Relaxed structures from a DFT study of Fe on Si's site in SiGe (F-43m)

They can include metastable forms and reference structures, such as a clean host or a free molecule. Learned potentials proposed many of the starting structures, and made any amorphous part.

A periodic cell (FeGe108Si107, net moment 4 μB), relaxed in HSE06:
216
Lattice="-0.0001 0 -16.6403 16.6402 0 0.0001 0 -16.6402 0" pbc="T T T"
Ge 2.815 -2.758 -16.61
Ge 13.863 -2.767 -16.635
Ge 5.547 -0.007 -16.636
Ge 16.593 -0.019 -16.612
Si 1.374 -15.272 -15.256
Si 6.934 -15.255 -15.254
Si 12.476 -15.253 -15.251
Si 4.152 -12.493 -15.26
Si 9.705 -12.477 -15.254
Si 15.254 -12.486 -15.256
Si 1.386 -9.707 -15.257
Si 6.928 -9.71 -15.256
Si 12.484 -9.705 -15.256
Si 4.158 -6.929 -15.256
Si 9.707 -6.937 -15.254
Si 15.26 -6.922 -15.26
Si 6.937 -4.162 -15.251
Si 12.478 -4.16 -15.254
Si 1.4 -4.145 -15.252
Si 9.706 -1.387 -15.253
Si 4.19 -1.397 -15.223
Si 15.222 -1.379 -15.222
Ge -0.001 -13.87 -13.865
Ge 5.544 -13.87 -13.869
Ge 11.09 -13.864 -13.867
Ge 2.771 -11.099 -13.872
Ge 8.317 -11.093 -13.868
Ge 13.869 -11.095 -13.87
Ge 0.001 -8.316 -13.872
Ge 5.544 -8.32 -13.87
Ge 11.096 -8.322 -13.867
Ge 8.322 -5.551 -13.866
Ge 2.773 -5.546 -13.862
Ge 13.869 -5.545 -13.869
Ge 11.091 -2.774 -13.866
Ge 16.638 -2.77 -13.867
Ge 2.774 -0.005 -13.868
Ge 8.32 0 -13.866
Ge 13.841 -16.637 -13.842
Ge 5.571 -2.777 -13.843
Si 4.158 -15.255 -12.48
Si 9.705 -15.252 -12.48
Si 15.25 -15.253 -12.477
Si 1.386 -12.48 -12.48
Si 6.93 -12.481 -12.482
Si 12.48 -12.478 -12.482
Si 4.158 -9.71 -12.485
Si 9.706 -9.707 -12.481
Si 15.255 -9.704 -12.485
Si 1.386 -6.936 -12.479
Si 6.932 -6.936 -12.482
Si 12.482 -6.933 -12.482
Si 4.163 -4.162 -12.477
Si 9.707 -4.163 -12.48
Si 15.254 -4.16 -12.48
Si 1.386 -1.387 -12.479
Si 6.947 -1.386 -12.466
Si 12.465 -1.389 -12.466
Ge 11.085 -16.638 -11.088
Ge 2.773 -13.866 -11.094
Ge 8.317 -13.866 -11.095
Ge 13.865 -13.863 -11.092
Ge -0.002 -11.091 -11.096
Ge 5.545 -11.093 -11.096
Ge 11.093 -11.093 -11.094
Ge 2.774 -8.324 -11.095
Ge 8.32 -8.321 -11.094
Ge 13.867 -8.321 -11.096
Ge 5.548 -5.551 -11.092
Ge 0 -5.548 -11.094
Ge 11.095 -5.548 -11.094
Ge 2.774 -2.774 -11.093
Ge 8.327 -2.776 -11.088
Ge 13.865 -2.774 -11.093
Ge -0.001 0 -11.093
Ge 5.547 0 -11.093
Si 1.386 -15.253 -9.708
Si 6.932 -15.253 -9.707
Si 12.477 -15.251 -9.708
Si 4.159 -12.478 -9.708
Si 9.705 -12.48 -9.707
Si 15.252 -12.476 -9.708
Si 1.386 -9.707 -9.707
Si 6.932 -9.708 -9.707
Si 12.48 -9.706 -9.707
Si 4.16 -6.939 -9.708
Si 9.707 -6.934 -9.707
Si 15.254 -6.936 -9.707
Si 1.387 -4.162 -9.708
Si 6.935 -4.163 -9.708
Si 12.48 -4.162 -9.707
Si 4.161 -1.388 -9.708
Si 9.706 -1.387 -9.706
Si 15.252 -1.386 -9.708
Ge 8.325 -16.638 -8.327
Ge -0.002 -13.864 -8.324
Ge 5.546 -13.865 -8.322
Ge 11.093 -13.865 -8.319
Ge 2.773 -11.092 -8.32
Ge 8.319 -11.094 -8.32
Ge 13.867 -11.091 -8.318
Ge -0.001 -8.322 -8.319
Ge 5.546 -8.323 -8.318
Ge 11.093 -8.32 -8.32
Ge 2.774 -5.55 -8.324
Ge 8.32 -5.549 -8.319
Ge 13.867 -5.549 -8.321
Ge -0.001 -2.773 -8.324
Ge 5.549 -2.775 -8.324
Ge 11.088 -2.776 -8.326
Ge 2.773 0 -8.324
Ge 13.863 0.002 -8.325
Si 4.16 -15.255 -6.937
Si 9.704 -15.252 -6.934
Si 15.25 -15.251 -6.94
Si 1.384 -12.479 -6.936
Si 6.931 -12.48 -6.932
Si 12.48 -12.479 -6.932
Si 4.158 -9.707 -6.929
Si 9.706 -9.707 -6.933
Si 15.255 -9.707 -6.929
Si 1.389 -6.934 -6.935
Si 6.932 -6.935 -6.932
Si 12.482 -6.934 -6.932
Si 4.162 -4.163 -6.939
Si 9.708 -4.162 -6.934
Si 15.253 -4.159 -6.936
Si 1.386 -1.387 -6.937
Si 6.947 -1.391 -6.948
Si 12.466 -1.383 -6.948
Ge 2.771 -13.869 -5.552
Ge 0.001 -5.543 -5.55
Ge 2.779 -2.773 -5.556
Ge 13.843 -2.775 -5.571
Ge 5.57 0.001 -5.572
Ge 16.635 0.001 -5.556
Ge 8.32 -13.864 -5.547
Ge 13.867 -13.867 -5.546
Ge 0 -11.097 -5.543
Ge 5.543 -11.097 -5.544
Ge 11.095 -11.091 -5.546
Ge 2.772 -8.317 -5.542
Ge 8.318 -8.322 -5.546
Ge 13.87 -8.317 -5.544
Ge 5.546 -5.546 -5.546
Ge 11.093 -5.55 -5.547
Ge 8.322 -2.775 -5.549
Ge 11.09 0.002 -5.549
Si 1.388 -15.266 -4.163
Si 6.935 -15.256 -4.162
Si 12.475 -15.251 -4.162
Si 4.155 -12.487 -4.157
Si 9.705 -12.477 -4.16
Si 15.257 -12.489 -4.155
Si 1.386 -9.707 -4.158
Si 6.928 -9.706 -4.158
Si 12.484 -9.707 -4.158
Si 4.155 -6.924 -4.155
Si 9.708 -6.937 -4.16
Si 15.258 -6.926 -4.156
Si 6.937 -4.162 -4.161
Si 12.478 -4.158 -4.161
Si 1.387 -4.145 -4.161
Si 4.192 -1.389 -4.193
Si 9.706 -1.387 -4.162
Si 15.22 -1.382 -4.193
Ge 13.86 -16.638 -2.776
Ge 0.001 -13.885 -2.768
Ge 5.544 -13.876 -2.773
Ge 11.09 -13.864 -2.774
Ge 2.77 -11.097 -2.771
Ge 8.317 -11.093 -2.774
Ge 13.87 -11.097 -2.772
Ge 0.002 -8.317 -2.771
Ge 5.542 -8.317 -2.772
Ge 11.096 -8.321 -2.774
Ge 2.772 -5.529 -2.766
Ge 8.322 -5.55 -2.774
Ge 13.869 -5.538 -2.772
Ge 5.551 -2.775 -2.776
Ge 11.091 -2.773 -2.773
Ge 16.603 -2.748 -2.825
Ge 2.805 -0.025 -2.827
Ge 8.321 -0.001 -2.773
Si 4.151 -15.278 -1.391
Si 9.706 -15.253 -1.387
Si 15.246 -15.262 -1.376
Si 1.385 -12.489 -1.387
Si 6.931 -12.483 -1.386
Si 12.475 -12.476 -1.388
Si 4.157 -9.707 -1.387
Si 9.706 -9.707 -1.387
Si 15.256 -9.707 -1.387
Si 1.388 -6.925 -1.387
Si 6.937 -6.938 -1.387
Si 12.482 -6.931 -1.385
Si 4.167 -4.152 -1.374
Si 9.706 -4.162 -1.387
Si 15.261 -4.136 -1.388
Fe 1.387 -1.387 -1.379
Si 6.935 -1.388 -1.387
Si 12.477 -1.386 -1.387
Ge 2.763 -13.888 -0.005
Ge 8.32 -13.866 0
Ge 13.857 -13.864 -0.001
Ge 0.001 -11.097 -0.002
Ge 5.54 -11.099 -0.001
Ge 11.093 -11.09 0.001
Ge 2.772 -8.317 -0.001
Ge 8.32 -8.325 0.001
Ge 13.872 -8.316 -0.001
Ge 0.01 -5.527 -0.004
Ge 5.555 -5.55 -0.001
Ge 11.092 -5.548 0.001
Ge 8.321 -2.775 0.001
Ge 11.091 0.001 0.001

A periodic cell (FeGe108Si107, charge -1, net moment 5 μB), relaxed in HSE06:
216
Lattice="-0.0001 0 -16.6403 16.6402 0 0.0001 0 -16.6402 0" pbc="T T T"
Ge 16.626 -16.626 -16.626
Ge 2.788 -2.788 -16.626
Si 6.928 -15.259 -15.259
Si 12.482 -15.253 -15.253
Si 4.155 -12.486 -15.259
Si 9.706 -12.481 -15.253
Si 15.253 -12.482 -15.253
Si 1.387 -9.707 -15.254
Si 6.933 -9.707 -15.253
Si 12.481 -9.706 -15.253
Si 4.16 -6.932 -15.253
Si 9.707 -6.933 -15.253
Si 15.259 -6.928 -15.259
Si 6.932 -4.161 -15.253
Si 12.486 -4.155 -15.259
Si 9.707 -1.387 -15.254
Si 1.367 -15.249 -15.249
Si 1.406 -4.165 -15.249
Si 4.165 -1.406 -15.249
Si 15.249 -1.367 -15.249
Ge 0.005 -13.856 -13.856
Ge 5.544 -13.869 -13.869
Ge 11.094 -13.868 -13.867
Ge 2.774 -11.095 -13.868
Ge 8.319 -11.094 -13.867
Ge 13.867 -11.094 -13.867
Ge 0 -8.319 -13.868
Ge 5.546 -8.32 -13.868
Ge 11.094 -8.319 -13.867
Ge 2.768 -5.557 -13.857
Ge 8.32 -5.546 -13.868
Ge 13.869 -5.544 -13.869
Ge 0.002 -2.771 -13.879
Ge 5.557 -2.768 -13.856
Ge 11.094 -2.774 -13.868
Ge 2.771 -0.002 -13.879
Ge 8.319 0 -13.868
Ge 13.856 -0.005 -13.856
Si 4.155 -15.259 -12.486
Si 9.706 -15.254 -12.481
Si 15.253 -15.253 -12.482
Si 1.386 -12.472 -12.472
Si 6.931 -12.482 -12.482
Si 12.481 -12.481 -12.481
Si 4.16 -9.707 -12.481
Si 9.707 -9.707 -12.481
Si 15.253 -9.706 -12.481
Si 1.387 -6.941 -12.472
Si 6.933 -6.933 -12.481
Si 12.482 -6.932 -12.482
Si 4.16 -4.161 -12.482
Si 9.707 -4.16 -12.481
Si 15.259 -4.155 -12.486
Si 1.387 -1.387 -12.486
Si 6.941 -1.388 -12.472
Si 12.472 -1.386 -12.472
Ge 2.774 -13.868 -11.095
Ge 8.319 -13.867 -11.094
Ge 13.867 -13.868 -11.094
Ge -0.001 -11.09 -11.089
Ge 5.547 -11.094 -11.094
Ge 11.094 -11.094 -11.094
Ge 2.774 -8.324 -11.089
Ge 8.32 -8.32 -11.094
Ge 13.867 -8.319 -11.094
Ge 0 -5.546 -11.095
Ge 5.546 -5.546 -11.094
Ge 11.094 -5.547 -11.094
Ge 2.772 -2.773 -11.096
Ge 8.324 -2.774 -11.089
Ge 13.868 -2.774 -11.094
Ge 0.001 -0.001 -11.096
Ge 5.546 0 -11.095
Ge 11.089 0 -11.089
Si 1.387 -15.255 -9.707
Si 6.933 -15.254 -9.707
Si 12.481 -15.254 -9.706
Si 4.16 -12.481 -9.707
Si 9.707 -12.481 -9.707
Si 15.254 -12.481 -9.706
Si 1.387 -9.707 -9.707
Si 6.933 -9.707 -9.707
Si 12.481 -9.707 -9.707
Si 4.16 -6.933 -9.706
Si 9.707 -6.933 -9.707
Si 15.253 -6.933 -9.707
Si 1.387 -4.159 -9.707
Si 6.933 -4.16 -9.706
Si 12.481 -4.16 -9.707
Si 4.159 -1.387 -9.707
Si 9.707 -1.387 -9.707
Si 15.254 -1.387 -9.707
Ge 0 -13.868 -8.319
Ge 5.546 -13.868 -8.32
Ge 11.094 -13.867 -8.319
Ge 2.774 -11.09 -8.324
Ge 8.32 -11.094 -8.32
Ge 13.867 -11.094 -8.319
Ge -0.001 -8.324 -8.324
Ge 5.547 -8.319 -8.319
Ge 11.094 -8.32 -8.32
Ge 2.774 -5.546 -8.319
Ge 8.319 -5.547 -8.319
Ge 13.868 -5.546 -8.32
Ge 0.001 -2.773 -8.318
Ge 5.546 -2.774 -8.319
Ge 11.09 -2.774 -8.324
Ge 2.773 -0.001 -8.318
Ge 8.324 0 -8.324
Ge 13.868 0 -8.319
Si 4.161 -15.253 -6.932
Si 9.708 -15.254 -6.933
Si 15.259 -15.259 -6.928
Si 1.388 -12.472 -6.941
Si 6.933 -12.481 -6.933
Si 12.482 -12.482 -6.931
Si 4.16 -9.706 -6.933
Si 9.707 -9.707 -6.933
Si 15.254 -9.708 -6.933
Si 1.386 -6.941 -6.941
Si 6.931 -6.932 -6.931
Si 12.481 -6.933 -6.933
Si 4.155 -4.155 -6.928
Si 9.706 -4.16 -6.933
Si 15.253 -4.161 -6.932
Si 1.387 -1.387 -6.927
Si 6.941 -1.386 -6.941
Si 12.472 -1.388 -6.941
Ge 2.768 -13.856 -5.557
Ge 0.005 -5.557 -5.557
Ge 13.856 -2.769 -5.557
Ge 5.557 -0.005 -5.557
Ge 8.32 -13.868 -5.546
Ge 13.869 -13.869 -5.544
Ge 0 -11.095 -5.546
Ge 5.546 -11.094 -5.546
Ge 11.094 -11.095 -5.546
Ge 2.774 -8.319 -5.546
Ge 8.319 -8.319 -5.547
Ge 13.868 -8.32 -5.546
Ge 5.544 -5.544 -5.544
Ge 11.094 -5.546 -5.546
Ge 2.771 -2.771 -5.534
Ge 8.319 -2.774 -5.546
Ge 0.002 -0.002 -5.534
Ge 11.095 0 -5.546
Si 6.932 -15.253 -4.16
Si 12.486 -15.259 -4.155
Si 1.406 -15.249 -4.165
Si 4.161 -12.482 -4.161
Si 9.708 -12.481 -4.16
Si 15.259 -12.486 -4.155
Si 1.387 -9.707 -4.159
Si 6.933 -9.706 -4.16
Si 12.481 -9.708 -4.16
Si 4.155 -6.928 -4.155
Si 9.706 -6.933 -4.16
Si 15.253 -6.932 -4.16
Si 1.367 -4.165 -4.165
Si 6.928 -4.155 -4.155
Si 12.482 -4.161 -4.16
Si 4.165 -1.367 -4.165
Si 9.707 -1.387 -4.159
Si 15.249 -1.406 -4.165
Ge 2.788 -16.626 -2.788
Ge 0.002 -13.879 -2.771
Ge 5.557 -13.856 -2.768
Ge 11.095 -13.868 -2.774
Ge 2.773 -11.096 -2.772
Ge 8.324 -11.09 -2.774
Ge 13.868 -11.095 -2.774
Ge 0.001 -8.318 -2.772
Ge 5.546 -8.319 -2.774
Ge 11.09 -8.324 -2.774
Ge 13.856 -5.557 -2.768
Ge 2.771 -5.534 -2.771
Ge 8.319 -5.546 -2.774
Ge 5.534 -2.771 -2.771
Ge 11.096 -2.773 -2.772
Ge 16.626 -2.788 -2.788
Ge 8.318 -0.001 -2.772
Ge 13.879 -0.002 -2.771
Si 9.707 -15.255 -1.387
Si 4.165 -15.249 -1.406
Si 15.249 -15.249 -1.367
Si 1.387 -12.486 -1.387
Si 6.941 -12.472 -1.387
Si 12.472 -12.472 -1.386
Si 4.159 -9.707 -1.387
Si 9.707 -9.707 -1.387
Si 15.255 -9.707 -1.386
Si 1.387 -6.927 -1.387
Si 6.941 -6.941 -1.386
Si 12.472 -6.941 -1.387
Si 4.165 -4.165 -1.367
Si 9.707 -4.159 -1.387
Si 15.249 -4.165 -1.406
Fe 1.387 -1.387 -1.387
Si 6.927 -1.387 -1.387
Si 12.486 -1.387 -1.387
Ge 2.771 -13.879 -0.002
Ge 8.319 -13.868 0.001
Ge 13.857 -13.856 -0.005
Ge 0.001 -11.096 -0.001
Ge 5.546 -11.095 0
Ge 11.09 -11.09 0.001
Ge 2.773 -8.318 -0.001
Ge 8.324 -8.324 0.001
Ge 13.868 -8.319 0.001
Ge 5.557 -5.557 -0.005
Ge 0.002 -5.534 -0.002
Ge 11.095 -5.546 0
Ge 8.318 -2.773 -0.001
Ge 13.879 -2.771 -0.002
Ge 5.534 -0.002 -0.002
Ge 11.096 -0.001 -0.001

A periodic cell (FeGe108Si107, net moment 4 μB), relaxed in HSE06:
216
Lattice="-0.0001 0 -16.6403 16.6402 0 0.0001 0 -16.6402 0" pbc="T T T"
Ge 0.004 -16.57 -16.638
Ge 2.779 -13.851 -16.634
Ge 5.551 -11.088 -16.638
Ge 8.327 -8.322 -16.638
Ge 5.557 -5.56 -16.637
Ge 2.792 -2.784 -16.614
Ge 5.542 -0.006 -16.633
Si 6.932 -15.256 -15.253
Si 12.485 -15.257 -15.26
Si 9.71 -12.483 -15.254
Si 15.256 -12.479 -15.256
Si 1.388 -9.705 -15.252
Si 6.939 -9.706 -15.25
Si 12.482 -9.706 -15.255
Si 9.711 -6.932 -15.253
Si 15.258 -6.93 -15.258
Si 6.934 -4.162 -15.251
Si 12.488 -4.156 -15.259
Si 9.707 -1.387 -15.254
Si 15.282 -1.392 -15.281
Si 1.398 -15.235 -15.24
Si 4.166 -12.471 -15.248
Si 4.164 -6.939 -15.249
Si 1.408 -4.177 -15.246
Si 4.173 -1.407 -15.239
Ge 0.002 -13.852 -13.856
Ge 5.548 -13.867 -13.866
Ge 11.097 -13.87 -13.868
Ge 2.776 -11.088 -13.863
Ge 8.323 -11.096 -13.865
Ge 13.867 -11.093 -13.868
Ge 0.001 -8.318 -13.868
Ge 5.551 -8.322 -13.863
Ge 11.096 -8.32 -13.867
Ge 2.777 -5.562 -13.854
Ge 8.323 -5.547 -13.866
Ge 13.871 -5.544 -13.871
Ge 0.015 -2.777 -13.877
Ge 5.563 -2.774 -13.85
Ge 11.097 -2.774 -13.871
Ge 2.781 -0.005 -13.869
Ge 8.321 -0.001 -13.866
Ge 13.881 -0.002 -13.88
Si 4.161 -15.255 -12.48
Si 9.709 -15.255 -12.482
Si 15.26 -15.257 -12.484
Si 1.392 -12.472 -12.473
Si 6.935 -12.482 -12.479
Si 12.482 -12.482 -12.483
Si 4.163 -9.706 -12.475
Si 9.709 -9.707 -12.481
Si 15.255 -9.706 -12.482
Si 1.388 -6.942 -12.471
Si 6.936 -6.933 -12.478
Si 12.483 -6.932 -12.483
Si 4.163 -4.163 -12.478
Si 9.71 -4.16 -12.481
Si 15.259 -4.157 -12.487
Si 1.39 -1.387 -12.483
Si 6.944 -1.388 -12.47
Si 12.488 -1.39 -12.488
Ge 2.775 -13.868 -11.092
Ge 8.321 -13.869 -11.093
Ge 13.867 -13.869 -11.097
Ge -0.001 -11.091 -11.092
Ge 5.548 -11.096 -11.091
Ge 11.094 -11.095 -11.094
Ge 2.776 -8.323 -11.086
Ge 8.321 -8.321 -11.093
Ge 13.867 -8.32 -11.096
Ge 0.002 -5.545 -11.096
Ge 5.548 -5.547 -11.09
Ge 11.095 -5.548 -11.095
Ge 2.775 -2.775 -11.094
Ge 8.325 -2.775 -11.089
Ge 13.87 -2.774 -11.097
Ge 0.003 -0.003 -11.094
Ge 5.548 -0.001 -11.092
Ge 11.097 0 -11.097
Si 1.387 -15.254 -9.707
Si 6.933 -15.255 -9.705
Si 12.481 -15.255 -9.709
Si 4.16 -12.482 -9.704
Si 9.707 -12.482 -9.707
Si 15.253 -12.482 -9.71
Si 1.387 -9.709 -9.707
Si 6.933 -9.707 -9.705
Si 12.48 -9.707 -9.709
Si 4.161 -6.932 -9.703
Si 9.707 -6.934 -9.707
Si 15.253 -6.932 -9.711
Si 1.387 -4.16 -9.707
Si 6.934 -4.16 -9.704
Si 12.48 -4.16 -9.71
Si 4.16 -1.387 -9.706
Si 9.707 -1.388 -9.707
Si 15.254 -1.387 -9.708
Ge 5.546 -13.87 -8.316
Ge 11.092 -13.869 -8.321
Ge 16.638 -13.868 -8.322
Ge 2.774 -11.091 -8.322
Ge 8.319 -11.095 -8.319
Ge 13.865 -11.096 -8.323
Ge 5.546 -8.32 -8.317
Ge 11.093 -8.321 -8.321
Ge 16.638 -8.323 -8.327
Ge 2.772 -5.545 -8.318
Ge 8.319 -5.548 -8.318
Ge 13.865 -5.547 -8.324
Ge -0.002 -2.775 -8.32
Ge 5.543 -2.774 -8.317
Ge 11.088 -2.775 -8.325
Ge 2.771 -0.003 -8.319
Ge 8.317 0 -8.316
Ge 13.865 -0.001 -8.322
Si 4.154 -15.257 -6.929
Si 9.705 -15.255 -6.932
Si 15.252 -15.255 -6.934
Si 1.381 -12.472 -6.941
Si 6.931 -12.482 -6.931
Si 12.478 -12.482 -6.935
Si 4.159 -9.706 -6.931
Si 9.705 -9.707 -6.933
Si 15.25 -9.706 -6.939
Si 1.385 -6.942 -6.942
Si 6.931 -6.932 -6.931
Si 12.478 -6.933 -6.936
Si 4.155 -4.157 -6.927
Si 9.703 -4.16 -6.933
Si 15.25 -4.163 -6.936
Si 1.383 -1.387 -6.931
Si 6.926 -1.39 -6.926
Si 12.47 -1.388 -6.944
Ge 2.771 -13.852 -5.558
Ge 16.638 -11.088 -5.551
Ge 13.862 -8.322 -5.551
Ge 16.637 -5.562 -5.56
Ge 13.851 -2.774 -5.563
Ge 8.316 -13.87 -5.546
Ge 13.866 -13.867 -5.548
Ge 5.546 -11.093 -5.546
Ge 11.09 -11.096 -5.548
Ge 2.772 -8.318 -5.546
Ge 8.318 -8.32 -5.546
Ge 5.543 -5.544 -5.543
Ge 11.09 -5.547 -5.548
Ge 2.759 -2.777 -5.537
Ge 8.316 -2.774 -5.543
Ge 5.532 -0.002 -5.533
Ge 11.092 -0.001 -5.548
Ge 16.632 -0.005 -5.545
Si 6.928 -15.257 -4.154
Si 12.481 -15.256 -4.161
Si 1.375 -15.235 -4.174
Si 4.157 -12.479 -4.157
Si 9.704 -12.483 -4.16
Si 15.248 -12.471 -4.166
Si 1.385 -9.705 -4.161
Si 6.932 -9.706 -4.159
Si 12.474 -9.706 -4.163
Si 4.156 -6.93 -4.156
Si 9.702 -6.932 -4.16
Si 15.25 -6.939 -4.164
Si 1.366 -4.177 -4.168
Si 6.926 -4.156 -4.154
Si 12.479 -4.162 -4.163
Si 9.706 -1.387 -4.159
Si 15.241 -1.407 -4.175
Si 4.131 -1.392 -4.133
Ge 2.769 -16.57 -2.775
Ge 5.555 -13.854 -2.771
Ge 11.093 -13.869 -2.775
Ge 16.635 -13.851 -2.779
Ge 2.773 -11.089 -2.773
Ge 8.321 -11.092 -2.774
Ge 13.863 -11.088 -2.776
Ge -0.001 -8.319 -2.774
Ge 5.546 -8.318 -2.772
Ge 11.087 -8.322 -2.776
Ge 13.857 -5.56 -2.777
Ge 2.768 -5.539 -2.769
Ge 8.317 -5.545 -2.771
Ge 5.534 -2.776 -2.758
Ge 11.094 -2.775 -2.775
Ge 16.621 -2.784 -2.8
Ge 8.319 -0.003 -2.77
Ge 13.872 -0.006 -2.781
Si 9.707 -15.255 -1.387
Si 4.169 -15.238 -1.376
Si 15.245 -15.238 -1.398
Si 1.387 -12.476 -1.387
Si 6.94 -12.474 -1.381
Si 12.474 -12.474 -1.392
Si 4.161 -9.705 -1.385
Si 9.707 -9.708 -1.387
Si 15.252 -9.705 -1.388
Si 1.387 -6.934 -1.387
Si 6.941 -6.941 -1.385
Si 12.473 -6.941 -1.388
Si 4.162 -4.173 -1.365
Si 9.707 -4.159 -1.387
Si 15.252 -4.173 -1.408
Fe 1.387 -1.409 -1.387
Si 6.93 -1.387 -1.383
Si 12.484 -1.387 -1.39
Ge 8.321 -13.869 0.002
Ge 13.858 -13.854 -0.002
Ge 0.001 -11.089 0
Ge 11.092 -11.092 0.001
Ge 2.774 -8.319 0.001
Ge 13.868 -8.318 -0.001
Ge 0.005 -5.539 -0.004
Ge 11.097 -5.545 -0.002
Ge 8.319 -2.775 0.001
Ge 13.88 -2.776 -0.015
Ge 11.095 -0.003 -0.003
